Relaxed surfaces of V4Mo3O19 (P21/m)

Miller indices refer to the conventional cell with roughly a = 11.6 Å, b = 3.6 Å, c = 17.4 Å, beta = 95.5°. A slab's termination, or an adsorbate's site, needn't be the most stable one. Unless it was free, the lattice is the bulk crystal's, which may come from another functional.

A (001) slab (6 Mo, 38 O and 8 V atoms), relaxed in r2SCAN+rVV10 with the first 15 atoms held:
52
Lattice="3.6071 0 0 0 11.5377 0 0 0 29.6629" pbc="T T F"
V 0.902 1.186 12.992
V 0.902 4.584 12.994
O 2.705 0.839 13.42
O 2.705 4.932 13.421
O 0.902 2.884 13.53
O 0.902 6.514 13.493
O 0.902 10.794 13.489
O 2.705 8.652 13.626
V 2.705 6.899 13.935
V 2.705 10.409 13.932
O 2.705 6.773 15.498
O 2.705 10.54 15.493
O 0.902 1.092 15.995
O 0.902 4.679 15.964
O 0.902 8.664 16.042
O 0.902 1.115 7.242
O 0.902 4.654 7.242
V 0.902 1.145 8.801
V 0.902 4.624 8.8
O 2.705 0.726 9.234
O 0.902 2.885 9.191
O 2.705 5.043 9.233
O 2.705 8.653 9.241
O 0.902 6.613 9.326
O 0.902 10.694 9.326
V 2.705 6.949 9.787
V 2.705 10.358 9.787
O 0.902 1.238 11.417
O 0.902 4.532 11.418
O 2.705 7.004 11.362
O 2.705 10.302 11.363
Mo 0.902 4.673 17.638
Mo 0.902 0.856 17.655
Mo 0.902 8.515 17.696
O 0.902 6.774 17.916
O 0.902 10.662 17.876
O 0.902 2.959 17.992
O 2.705 1.136 18.238
O 2.705 4.973 18.202
O 2.705 8.821 18.272
O 0.902 1.072 20.1
O 0.902 4.93 20.101
O 0.902 8.773 20.114
O 2.705 3.106 20.421
O 2.705 6.951 20.432
O 2.705 10.796 20.443
Mo 2.705 1.369 20.679
Mo 2.705 5.213 20.68
Mo 2.705 9.059 20.694
O 2.705 1.245 22.34
O 2.705 5.078 22.34
O 2.705 8.92 22.354

A (001) slab (6 Mo, 38 O and 8 V atoms), relaxed in r2SCAN+rVV10:
52
Lattice="3.6071 0 0 0 11.5377 0 0 0 30.085" pbc="T T F"
O 0.902 2.886 7.23
O 0.902 6.161 7.232
V 0.902 2.816 8.786
V 0.902 6.228 8.789
O 2.705 2.418 9.219
O 2.705 6.627 9.222
O 0.902 0.84 9.278
O 0.902 4.522 9.328
O 0.902 8.203 9.285
O 2.705 10.289 9.367
V 2.705 0.501 9.78
V 2.705 8.544 9.784
O 2.705 0.605 11.341
O 2.705 8.445 11.347
O 0.902 6.332 11.837
O 0.902 2.715 11.863
O 0.902 10.302 11.916
Mo 0.902 2.489 13.523
Mo 0.902 6.312 13.51
Mo 0.902 10.152 13.571
O 0.902 0.758 13.748
O 0.902 8.411 13.79
O 0.902 4.595 13.851
O 2.705 2.772 14.105
O 2.705 6.606 14.078
O 2.705 10.463 14.147
O 0.902 2.712 15.938
O 0.902 6.569 16.007
O 0.902 10.403 15.98
O 2.705 8.58 16.234
O 2.705 0.879 16.337
O 2.705 4.763 16.295
Mo 2.705 3.022 16.514
Mo 2.705 6.863 16.575
Mo 2.705 10.686 16.562
O 2.705 2.872 18.169
O 2.705 6.843 18.248
O 2.705 10.46 18.222
O 0.902 1.032 18.744
O 0.902 4.73 18.738
V 0.902 1.136 20.305
V 0.902 4.631 20.301
O 0.902 2.885 20.718
O 2.705 0.797 20.807
O 2.705 4.972 20.8
O 2.705 8.653 20.757
O 0.902 6.548 20.863
O 0.902 10.757 20.866
V 2.705 6.946 21.296
V 2.705 10.358 21.299
O 2.705 7.014 22.853
O 2.705 10.289 22.855
